Relaxed structures from a DFT study of Ru(CH3NC(CH3)NCH2)(Me-amd) adsorbed on Al-terminated RuAl(100)

They can include metastable forms and reference structures, such as a clean host or a free molecule. Learned potentials proposed many of the starting structures, and made any amorphous part.

A slab (Al72C8H17N4Ru55), relaxed in rev-vdW-DF2 with the first 72 atoms held:
156
Lattice="12.6974 0 0 0 12.6974 0 0 0 27.5" pbc="T T F"
Al 0 0 6
Al 4.233 0 6
Al 8.465 0 6
Al 2.116 2.116 6
Al 6.349 2.116 6
Al 10.581 2.116 6
Al 0 4.233 6
Al 4.233 4.233 6
Al 8.465 4.233 6
Al 2.116 6.349 6
Al 6.349 6.349 6
Al 10.581 6.349 6
Al 0 8.465 6
Al 4.233 8.465 6
Al 8.465 8.465 6
Al 2.116 10.581 6
Al 6.349 10.581 6
Al 10.581 10.581 6
Ru 2.116 0 7.496
Ru 6.349 0 7.496
Ru 10.581 0 7.496
Ru 0 2.116 7.496
Ru 4.233 2.116 7.496
Ru 8.465 2.116 7.496
Ru 2.116 4.233 7.496
Ru 6.349 4.233 7.496
Ru 10.581 4.233 7.496
Ru 0 6.349 7.496
Ru 4.233 6.349 7.496
Ru 8.465 6.349 7.496
Ru 2.116 8.465 7.496
Ru 6.349 8.465 7.496
Ru 10.581 8.465 7.496
Ru 0 10.581 7.496
Ru 4.233 10.581 7.496
Ru 8.465 10.581 7.496
Al 0 0 8.993
Al 4.233 0 8.993
Al 8.465 0 8.993
Al 2.116 2.116 8.993
Al 6.349 2.116 8.993
Al 10.581 2.116 8.993
Al 0 4.233 8.993
Al 4.233 4.233 8.993
Al 8.465 4.233 8.993
Al 2.116 6.349 8.993
Al 6.349 6.349 8.993
Al 10.581 6.349 8.993
Al 0 8.465 8.993
Al 4.233 8.465 8.993
Al 8.465 8.465 8.993
Al 2.116 10.581 8.993
Al 6.349 10.581 8.993
Al 10.581 10.581 8.993
Ru 2.116 0 10.489
Ru 6.349 0 10.489
Ru 10.581 0 10.489
Ru 0 2.116 10.489
Ru 4.233 2.116 10.489
Ru 8.465 2.116 10.489
Ru 2.116 4.233 10.489
Ru 6.349 4.233 10.489
Ru 10.581 4.233 10.489
Ru 0 6.349 10.489
Ru 4.233 6.349 10.489
Ru 8.465 6.349 10.489
Ru 2.116 8.465 10.489
Ru 6.349 8.465 10.489
Ru 10.581 8.465 10.489
Ru 0 10.581 10.489
Ru 4.233 10.581 10.489
Ru 8.465 10.581 10.489
Al 8.484 0.013 11.93
Al 6.341 2.137 11.945
Al 2.113 6.338 11.945
Al 6.332 10.571 11.945
Al 0.032 -0.001 11.97
Al 2.126 2.094 11.977
Al 10.586 2.125 11.95
Al 4.229 4.214 11.965
Al 12.696 4.23 11.953
Al 8.469 4.259 11.968
Al 6.362 6.342 11.955
Al 10.567 6.359 11.97
Al 8.461 8.449 11.976
Al 4.224 8.471 11.962
Al 12.662 8.469 11.965
Al 2.118 10.6 11.976
Al 10.61 10.57 11.957
Al 4.212 12.689 11.979
Ru 6.356 0.01 13.424
Ru 8.478 10.575 13.44
Ru 10.594 0.01 13.512
Ru 0.008 2.117 13.527
Ru 8.476 2.129 13.524
Ru 2.113 4.221 13.533
Ru 6.35 4.232 13.517
Ru 10.581 4.243 13.539
Ru 12.682 6.344 13.515
Ru 4.225 6.357 13.514
Ru 2.106 8.469 13.47
Ru 6.32 8.467 13.485
Ru 0.026 10.581 13.54
Ru 4.221 10.57 13.522
Ru 4.243 2.066 13.587
Ru 8.462 6.415 13.607
Ru 10.511 8.472 13.607
Ru 2.184 12.653 13.644
Al 2.108 6.373 14.743
Al 6.33 6.367 14.75
Al 6.376 10.609 14.748
Al 8.444 12.671 14.71
Al 2.12 2.098 14.798
Al 6.372 2.095 14.759
Al 10.589 2.119 14.775
Al 0.001 4.234 14.784
Al 4.237 4.227 14.761
Al 8.456 4.262 14.773
Al 10.582 6.354 14.818
Al 12.69 8.463 14.75
Al 10.579 10.602 14.763
Al 0.021 12.693 14.764
Al 4.175 8.447 14.917
Al 2.139 10.483 14.968
Al 4.409 12.605 15.02
Al 8.294 8.625 15.097
N 6.592 10.578 16.634
Ru 4.428 10.4 16.723
N 3.772 8.354 16.898
N 2.296 10.219 16.93
C 7.597 9.505 16.957
N 5.137 12.41 16.982
H 5.353 6.98 17.05
H 1.401 12.103 17.134
H 3.68 1.156 17.432
H 8.463 9.994 17.444
C 6.005 11.444 17.562
C 4.567 7.408 17.692
H 7.17 8.784 17.679
C 3 9.242 17.671
C 1.567 11.203 17.745
C 4.506 0.633 17.938
H 3.941 6.571 18.046
H 0.583 10.806 18.049
H 5.229 1.398 18.271
H 5.068 7.892 18.547
H 2.136 11.508 18.638
H 4.094 0.117 18.822
C 6.59 11.604 18.93
H 7.415 12.343 18.906
H 1.731 8.1 18.965
C 2.544 8.849 19.05
H 7.006 10.647 19.267
H 3.353 8.402 19.636
H 2.155 9.701 19.613
H 5.851 11.942 19.664

A slab (Al72C8H17N4Ru55), relaxed in rev-vdW-DF2 with the first 72 atoms held:
156
Lattice="12.6974 0 0 0 12.6974 0 0 0 27.5" pbc="T T F"
Al 0 0 6
Al 4.233 0 6
Al 8.465 0 6
Al 2.116 2.116 6
Al 6.349 2.116 6
Al 10.581 2.116 6
Al 0 4.233 6
Al 4.233 4.233 6
Al 8.465 4.233 6
Al 2.116 6.349 6
Al 6.349 6.349 6
Al 10.581 6.349 6
Al 0 8.465 6
Al 4.233 8.465 6
Al 8.465 8.465 6
Al 2.116 10.581 6
Al 6.349 10.581 6
Al 10.581 10.581 6
Ru 2.116 0 7.496
Ru 6.349 0 7.496
Ru 10.581 0 7.496
Ru 0 2.116 7.496
Ru 4.233 2.116 7.496
Ru 8.465 2.116 7.496
Ru 2.116 4.233 7.496
Ru 6.349 4.233 7.496
Ru 10.581 4.233 7.496
Ru 0 6.349 7.496
Ru 4.233 6.349 7.496
Ru 8.465 6.349 7.496
Ru 2.116 8.465 7.496
Ru 6.349 8.465 7.496
Ru 10.581 8.465 7.496
Ru 0 10.581 7.496
Ru 4.233 10.581 7.496
Ru 8.465 10.581 7.496
Al 0 0 8.993
Al 4.233 0 8.993
Al 8.465 0 8.993
Al 2.116 2.116 8.993
Al 6.349 2.116 8.993
Al 10.581 2.116 8.993
Al 0 4.233 8.993
Al 4.233 4.233 8.993
Al 8.465 4.233 8.993
Al 2.116 6.349 8.993
Al 6.349 6.349 8.993
Al 10.581 6.349 8.993
Al 0 8.465 8.993
Al 4.233 8.465 8.993
Al 8.465 8.465 8.993
Al 2.116 10.581 8.993
Al 6.349 10.581 8.993
Al 10.581 10.581 8.993
Ru 2.116 0 10.489
Ru 6.349 0 10.489
Ru 10.581 0 10.489
Ru 0 2.116 10.489
Ru 4.233 2.116 10.489
Ru 8.465 2.116 10.489
Ru 2.116 4.233 10.489
Ru 6.349 4.233 10.489
Ru 10.581 4.233 10.489
Ru 0 6.349 10.489
Ru 4.233 6.349 10.489
Ru 8.465 6.349 10.489
Ru 2.116 8.465 10.489
Ru 6.349 8.465 10.489
Ru 10.581 8.465 10.489
Ru 0 10.581 10.489
Ru 4.233 10.581 10.489
Ru 8.465 10.581 10.489
Al 12.691 4.229 11.949
Al 8.47 8.462 11.948
Al 6.356 10.583 11.942
Al 8.469 0.006 11.952
Al 2.117 2.121 11.965
Al 6.346 2.132 11.974
Al 10.572 2.12 11.966
Al 4.241 4.223 11.973
Al 8.455 4.223 11.967
Al 6.346 6.335 11.958
Al 10.578 6.349 11.95
Al 2.122 6.373 11.961
Al 4.224 8.443 11.957
Al 0.007 8.474 11.96
Al 2.106 10.589 11.974
Al 10.6 10.58 11.96
Al 0.002 12.689 11.957
Al 4.226 12.695 11.955
Ru 2.134 0.024 13.522
Ru 6.337 0.022 13.479
Ru 10.58 0 13.516
Ru 0.02 2.122 13.531
Ru 4.216 2.098 13.491
Ru 2.128 4.243 13.492
Ru 10.574 4.236 13.533
Ru 4.232 6.323 13.541
Ru 8.468 6.345 13.524
Ru 12.693 6.353 13.506
Ru 6.356 8.461 13.51
Ru 10.583 8.466 13.53
Ru 4.223 10.566 13.476
Ru 8.476 10.575 13.522
Ru 8.427 2.11 13.572
Ru 6.318 4.205 13.562
Ru 2.118 8.509 13.58
Ru 0.043 10.579 13.575
Al 0.017 0.009 14.744
Al 6.334 10.601 14.719
Al 10.582 2.113 14.764
Al 0.024 4.238 14.752
Al 8.438 4.229 14.783
Al 2.114 6.35 14.76
Al 6.347 6.338 14.752
Al 10.584 6.348 14.778
Al 4.247 8.461 14.765
Al 8.463 8.462 14.774
Al 12.694 8.453 14.781
Al 10.603 10.589 14.773
Al 8.443 12.686 14.762
Al 2.147 2.167 14.915
Al 4.195 4.182 14.932
Al 4.25 12.618 14.854
Al 6.252 2.084 14.977
Al 2.204 10.678 14.978
Ru 4.323 1.732 16.656
N 4.435 12.289 16.843
N 2.222 2.509 16.866
N 4.161 3.89 16.887
H 6.518 12.62 16.946
H 0.899 0.886 17.028
N 2.486 10.996 16.968
H 5.999 4.87 17.052
H 0.769 9.813 17.157
C 5.583 0.246 17.425
C 3.174 3.208 17.62
C 3.451 11.672 17.588
C 1.296 1.691 17.665
C 5.132 4.644 17.691
C 1.467 10.356 17.81
H 0.438 2.29 18.016
H 4.701 5.599 18.043
H 0.873 11.092 18.379
H 5.67 0.203 18.518
H 1.792 1.215 18.527
H 5.501 4.059 18.546
H 1.905 9.633 18.517
C 2.886 3.626 19.039
H 2.432 4.636 19.035
C 3.527 11.689 19.092
H 2.186 2.95 19.535
H 4.027 10.775 19.458
H 2.529 11.716 19.545
H 4.089 12.556 19.454
H 3.796 3.672 19.646

A slab (Al72C8H17N4Ru55), relaxed in rev-vdW-DF2 with the first 72 atoms held:
156
Lattice="12.6974 0 0 0 12.6974 0 0 0 27.5" pbc="T T F"
Al 0 0 6
Al 4.233 0 6
Al 8.465 0 6
Al 2.116 2.116 6
Al 6.349 2.116 6
Al 10.581 2.116 6
Al 0 4.233 6
Al 4.233 4.233 6
Al 8.465 4.233 6
Al 2.116 6.349 6
Al 6.349 6.349 6
Al 10.581 6.349 6
Al 0 8.465 6
Al 4.233 8.465 6
Al 8.465 8.465 6
Al 2.116 10.581 6
Al 6.349 10.581 6
Al 10.581 10.581 6
Ru 2.116 0 7.496
Ru 6.349 0 7.496
Ru 10.581 0 7.496
Ru 0 2.116 7.496
Ru 4.233 2.116 7.496
Ru 8.465 2.116 7.496
Ru 2.116 4.233 7.496
Ru 6.349 4.233 7.496
Ru 10.581 4.233 7.496
Ru 0 6.349 7.496
Ru 4.233 6.349 7.496
Ru 8.465 6.349 7.496
Ru 2.116 8.465 7.496
Ru 6.349 8.465 7.496
Ru 10.581 8.465 7.496
Ru 0 10.581 7.496
Ru 4.233 10.581 7.496
Ru 8.465 10.581 7.496
Al 0 0 8.993
Al 4.233 0 8.993
Al 8.465 0 8.993
Al 2.116 2.116 8.993
Al 6.349 2.116 8.993
Al 10.581 2.116 8.993
Al 0 4.233 8.993
Al 4.233 4.233 8.993
Al 8.465 4.233 8.993
Al 2.116 6.349 8.993
Al 6.349 6.349 8.993
Al 10.581 6.349 8.993
Al 0 8.465 8.993
Al 4.233 8.465 8.993
Al 8.465 8.465 8.993
Al 2.116 10.581 8.993
Al 6.349 10.581 8.993
Al 10.581 10.581 8.993
Ru 2.116 0 10.489
Ru 6.349 0 10.489
Ru 10.581 0 10.489
Ru 0 2.116 10.489
Ru 4.233 2.116 10.489
Ru 8.465 2.116 10.489
Ru 2.116 4.233 10.489
Ru 6.349 4.233 10.489
Ru 10.581 4.233 10.489
Ru 0 6.349 10.489
Ru 4.233 6.349 10.489
Ru 8.465 6.349 10.489
Ru 2.116 8.465 10.489
Ru 6.349 8.465 10.489
Ru 10.581 8.465 10.489
Ru 0 10.581 10.489
Ru 4.233 10.581 10.489
Ru 8.465 10.581 10.489
Al 6.348 2.129 11.947
Al 10.583 2.115 11.947
Al 10.576 6.349 11.95
Al 8.465 8.462 11.949
Al 8.483 12.694 11.95
Al 2.109 2.114 11.957
Al 0.001 4.235 11.952
Al 4.235 4.239 11.976
Al 8.447 4.237 11.96
Al 6.34 6.337 11.963
Al 2.123 6.361 11.968
Al 0.005 8.473 11.958
Al 4.226 8.461 11.97
Al 2.116 10.584 11.975
Al 6.335 10.572 11.952
Al 10.586 10.586 11.955
Al 0.012 12.695 11.974
Al 4.241 12.682 11.967
Ru 2.153 -0.001 13.499
Ru 10.603 0.002 13.544
Ru 0.006 2.104 13.507
Ru 4.218 2.106 13.477
Ru 8.465 2.119 13.501
Ru 2.132 4.218 13.512
Ru 10.576 4.241 13.526
Ru 8.456 6.348 13.531
Ru 12.69 6.354 13.518
Ru 6.351 8.453 13.51
Ru 10.577 8.464 13.519
Ru 0.004 10.608 13.533
Ru 8.472 10.575 13.521
Ru 6.364 12.69 13.482
Ru 6.298 4.231 13.579
Ru 4.224 6.311 13.57
Ru 2.109 8.504 13.551
Ru 4.204 10.602 13.583
Al 6.332 2.097 14.725
Al 10.582 2.122 14.741
Al 0.022 4.217 14.745
Al 6.347 10.576 14.738
Al 8.469 0.005 14.759
Al 2.119 2.084 14.828
Al 8.443 4.224 14.764
Al 6.339 6.349 14.8
Al 2.102 6.357 14.762
Al 10.578 6.352 14.776
Al 4.234 8.453 14.755
Al 8.461 8.465 14.777
Al 12.692 8.489 14.767
Al 10.598 10.584 14.774
Al 0.047 0.023 14.914
Al 4.339 0.015 14.938
Al 2.062 10.663 14.945
Al 4.159 4.169 15.056
Ru 2.595 0.435 16.732
N 0.414 0.2 16.851
N 1.904 11.062 16.885
N 4.7 0.281 17.011
H 12.107 2.028 16.958
C 3.668 3.698 17.069
H 3.433 9.64 17.099
N 3.705 2.252 17.179
H 2.641 4.049 17.245
H 5.225 10.979 17.336
C 4.826 1.608 17.409
C 12.327 1.177 17.619
C 1.114 11.957 17.621
H 6.245 3.206 17.689
C 2.653 10.106 17.718
H 6.523 12.135 17.691
H 6.947 1.575 17.811
H 4.324 4.178 17.817
C 5.431 11.972 17.763
H 11.37 0.745 17.963
C 6.06 2.181 18.041
H 1.984 9.303 18.071
H 0.194 1.569 18.479
H 3.141 10.584 18.58
H 5.148 11.956 18.833
H 12.562 10.887 18.99
C 0.685 11.631 19.026
H 5.953 2.222 19.141
H 1.497 11.205 19.623
H 0.314 12.514 19.552

A slab (Al72C8H17N4Ru55), relaxed in rev-vdW-DF2 with the first 72 atoms held:
156
Lattice="12.6974 0 0 0 12.6974 0 0 0 27.5" pbc="T T F"
Al 0 0 6
Al 4.233 0 6
Al 8.465 0 6
Al 2.116 2.116 6
Al 6.349 2.116 6
Al 10.581 2.116 6
Al 0 4.233 6
Al 4.233 4.233 6
Al 8.465 4.233 6
Al 2.116 6.349 6
Al 6.349 6.349 6
Al 10.581 6.349 6
Al 0 8.465 6
Al 4.233 8.465 6
Al 8.465 8.465 6
Al 2.116 10.581 6
Al 6.349 10.581 6
Al 10.581 10.581 6
Ru 2.116 0 7.496
Ru 6.349 0 7.496
Ru 10.581 0 7.496
Ru 0 2.116 7.496
Ru 4.233 2.116 7.496
Ru 8.465 2.116 7.496
Ru 2.116 4.233 7.496
Ru 6.349 4.233 7.496
Ru 10.581 4.233 7.496
Ru 0 6.349 7.496
Ru 4.233 6.349 7.496
Ru 8.465 6.349 7.496
Ru 2.116 8.465 7.496
Ru 6.349 8.465 7.496
Ru 10.581 8.465 7.496
Ru 0 10.581 7.496
Ru 4.233 10.581 7.496
Ru 8.465 10.581 7.496
Al 0 0 8.993
Al 4.233 0 8.993
Al 8.465 0 8.993
Al 2.116 2.116 8.993
Al 6.349 2.116 8.993
Al 10.581 2.116 8.993
Al 0 4.233 8.993
Al 4.233 4.233 8.993
Al 8.465 4.233 8.993
Al 2.116 6.349 8.993
Al 6.349 6.349 8.993
Al 10.581 6.349 8.993
Al 0 8.465 8.993
Al 4.233 8.465 8.993
Al 8.465 8.465 8.993
Al 2.116 10.581 8.993
Al 6.349 10.581 8.993
Al 10.581 10.581 8.993
Ru 2.116 0 10.489
Ru 6.349 0 10.489
Ru 10.581 0 10.489
Ru 0 2.116 10.489
Ru 4.233 2.116 10.489
Ru 8.465 2.116 10.489
Ru 2.116 4.233 10.489
Ru 6.349 4.233 10.489
Ru 10.581 4.233 10.489
Ru 0 6.349 10.489
Ru 4.233 6.349 10.489
Ru 8.465 6.349 10.489
Ru 2.116 8.465 10.489
Ru 6.349 8.465 10.489
Ru 10.581 8.465 10.489
Ru 0 10.581 10.489
Ru 4.233 10.581 10.489
Ru 8.465 10.581 10.489
Al 4.228 0.004 11.943
Al 12.681 0 11.95
Al 2.121 2.133 11.968
Al 6.35 2.135 11.96
Al 10.586 2.122 11.968
Al 0.008 4.226 11.962
Al 4.229 4.229 11.977
Al 8.458 4.23 11.961
Al 2.121 6.348 11.969
Al 10.58 6.349 11.951
Al 6.346 6.361 11.969
Al 4.234 8.432 11.96
Al 0.003 8.471 11.957
Al 8.458 8.472 11.963
Al 2.101 10.571 11.959
Al 6.367 10.569 11.966
Al 10.579 10.581 11.967
Al 8.48 12.693 11.952
Ru 4.233 10.562 13.442
Ru 2.105 12.694 13.447
Ru 6.346 12.694 13.435
Ru 10.585 0.006 13.513
Ru 4.242 2.108 13.465
Ru 6.322 4.224 13.547
Ru 10.58 4.236 13.535
Ru 4.235 6.317 13.544
Ru 12.695 6.347 13.514
Ru 8.468 6.356 13.522
Ru 10.577 8.467 13.524
Ru 0.046 2.118 13.562
Ru 8.435 2.118 13.55
Ru 2.143 4.205 13.573
Ru 2.113 8.499 13.554
Ru 6.349 8.515 13.572
Ru 0.021 10.584 13.564
Ru 8.438 10.587 13.573
Al 0.021 0.007 14.768
Al 8.447 0.01 14.755
Al 10.59 2.112 14.763
Al 0.014 4.236 14.767
Al 8.44 4.239 14.766
Al 2.122 6.356 14.755
Al 6.347 6.364 14.758
Al 10.583 6.352 14.781
Al 4.23 8.471 14.763
Al 8.464 8.471 14.797
Al 12.694 8.458 14.773
Al 10.578 10.593 14.769
Al 4.202 12.635 14.781
Al 2.26 2.028 14.931
Al 6.257 2.059 14.873
Al 2.177 10.66 14.923
Al 4.228 4.177 14.995
Al 6.288 10.691 15.005
Ru 4.252 1.754 16.589
N 4.399 12.109 16.653
N 4.406 3.843 16.932
N 2.348 10.987 16.877
C 5.778 11.523 16.866
H 1.824 4.555 16.999
H 6.504 4.149 17.058
H 0.451 10.146 17.144
H 6.491 12.308 17.173
C 3.437 11.504 17.429
C 3.376 3.267 17.738
C 5.604 4.297 17.669
H 5.741 10.771 17.671
C 1.296 10.482 17.762
C 2.04 3.935 17.879
H 5.506 5.379 17.881
H 1.223 3.212 18.015
H 1.641 9.628 18.369
H 0.92 11.265 18.442
N 3.846 2.33 18.598
H 5.709 3.741 18.61
H 2.062 4.595 18.767
C 3.689 11.33 18.904
H 2.039 1.333 19.213
H 3.863 10.269 19.153
H 4.559 11.916 19.216
H 2.813 11.65 19.484
C 2.947 1.826 19.618
H 3.48 1.101 20.246
H 2.61 2.648 20.275

A slab (Al72C8H17N4Ru55), relaxed in rev-vdW-DF2 with the first 72 atoms held:
156
Lattice="12.6974 0 0 0 12.6974 0 0 0 27.5" pbc="T T F"
Al 0 0 6
Al 4.233 0 6
Al 8.465 0 6
Al 2.116 2.116 6
Al 6.349 2.116 6
Al 10.581 2.116 6
Al 0 4.233 6
Al 4.233 4.233 6
Al 8.465 4.233 6
Al 2.116 6.349 6
Al 6.349 6.349 6
Al 10.581 6.349 6
Al 0 8.465 6
Al 4.233 8.465 6
Al 8.465 8.465 6
Al 2.116 10.581 6
Al 6.349 10.581 6
Al 10.581 10.581 6
Ru 2.116 0 7.496
Ru 6.349 0 7.496
Ru 10.581 0 7.496
Ru 0 2.116 7.496
Ru 4.233 2.116 7.496
Ru 8.465 2.116 7.496
Ru 2.116 4.233 7.496
Ru 6.349 4.233 7.496
Ru 10.581 4.233 7.496
Ru 0 6.349 7.496
Ru 4.233 6.349 7.496
Ru 8.465 6.349 7.496
Ru 2.116 8.465 7.496
Ru 6.349 8.465 7.496
Ru 10.581 8.465 7.496
Ru 0 10.581 7.496
Ru 4.233 10.581 7.496
Ru 8.465 10.581 7.496
Al 0 0 8.993
Al 4.233 0 8.993
Al 8.465 0 8.993
Al 2.116 2.116 8.993
Al 6.349 2.116 8.993
Al 10.581 2.116 8.993
Al 0 4.233 8.993
Al 4.233 4.233 8.993
Al 8.465 4.233 8.993
Al 2.116 6.349 8.993
Al 6.349 6.349 8.993
Al 10.581 6.349 8.993
Al 0 8.465 8.993
Al 4.233 8.465 8.993
Al 8.465 8.465 8.993
Al 2.116 10.581 8.993
Al 6.349 10.581 8.993
Al 10.581 10.581 8.993
Ru 2.116 0 10.489
Ru 6.349 0 10.489
Ru 10.581 0 10.489
Ru 0 2.116 10.489
Ru 4.233 2.116 10.489
Ru 8.465 2.116 10.489
Ru 2.116 4.233 10.489
Ru 6.349 4.233 10.489
Ru 10.581 4.233 10.489
Ru 0 6.349 10.489
Ru 4.233 6.349 10.489
Ru 8.465 6.349 10.489
Ru 2.116 8.465 10.489
Ru 6.349 8.465 10.489
Ru 10.581 8.465 10.489
Ru 0 10.581 10.489
Ru 4.233 10.581 10.489
Ru 8.465 10.581 10.489
Al 4.239 4.238 11.943
Al 4.229 8.463 11.947
Al 8.467 8.463 11.948
Al 8.48 0.01 11.97
Al 12.694 -0.001 11.974
Al 2.102 2.124 11.957
Al 6.365 2.123 11.965
Al 10.567 2.11 11.97
Al 8.458 4.223 11.965
Al 12.693 4.225 11.955
Al 6.352 6.333 11.956
Al 10.581 6.349 11.951
Al 2.111 6.36 11.958
Al 0.005 8.472 11.962
Al 2.107 10.58 11.969
Al 6.348 10.589 11.954
Al 10.59 10.588 11.96
Al 4.243 12.68 11.951
Ru 4.241 2.095 13.443
Ru 2.123 0.007 13.472
Ru 6.353 0.035 13.529
Ru 0.011 2.093 13.547
Ru 2.108 4.23 13.516
Ru 10.575 4.236 13.518
Ru 8.466 6.345 13.529
Ru 12.693 6.35 13.531
Ru 4.232 6.352 13.506
Ru 6.356 8.458 13.515
Ru 10.58 8.464 13.52
Ru 4.21 10.578 13.513
Ru 8.472 10.579 13.518
Ru 10.609 -0.001 13.558
Ru 8.419 2.116 13.586
Ru 6.345 4.196 13.574
Ru 2.115 8.489 13.552
Ru 0.015 10.604 13.551
Al 4.207 4.21 14.711
Al 4.239 8.466 14.749
Al 6.333 10.596 14.725
Al 2.159 2.103 14.832
Al 10.572 2.121 14.755
Al 0 4.212 14.765
Al 8.464 4.234 14.799
Al 6.342 6.334 14.76
Al 10.581 6.349 14.779
Al 2.121 6.354 14.767
Al 8.466 8.466 14.772
Al 12.696 8.486 14.773
Al 10.599 10.581 14.778
Al 4.236 12.678 14.809
Al 8.471 12.688 14.783
Al 2.104 10.642 14.92
Al 0.07 0.001 14.956
Al 6.252 2.101 15.035
Ru 2.765 0.534 16.733
H 5.582 12.462 16.733
N 2.193 11.104 16.835
N 0.491 0.08 16.892
N 5.469 1.851 16.916
H 3.956 9.983 16.955
C 4.867 0.527 17.096
H 11.873 1.694 17.085
N 3.288 2.45 17.412
C 4.59 2.775 17.373
H 6.165 4.201 17.559
H 4.547 4.962 17.562
C 3.129 10.28 17.618
C 1.363 11.945 17.601
C 12.275 0.884 17.713
H 1.334 3.131 17.706
C 5.126 4.084 17.888
H 2.556 4.403 17.897
H 2.639 9.365 17.993
H 11.423 0.284 18.079
C 2.345 3.337 18.084
H 4.745 0.334 18.187
H 3.574 10.835 18.46
H 0.079 1.355 18.571
H 5.115 4.075 18.992
C 1.06 11.613 19.042
H 0.165 10.962 19.08
H 2.345 3.166 19.176
H 1.882 11.083 19.528
H 0.846 12.508 19.634
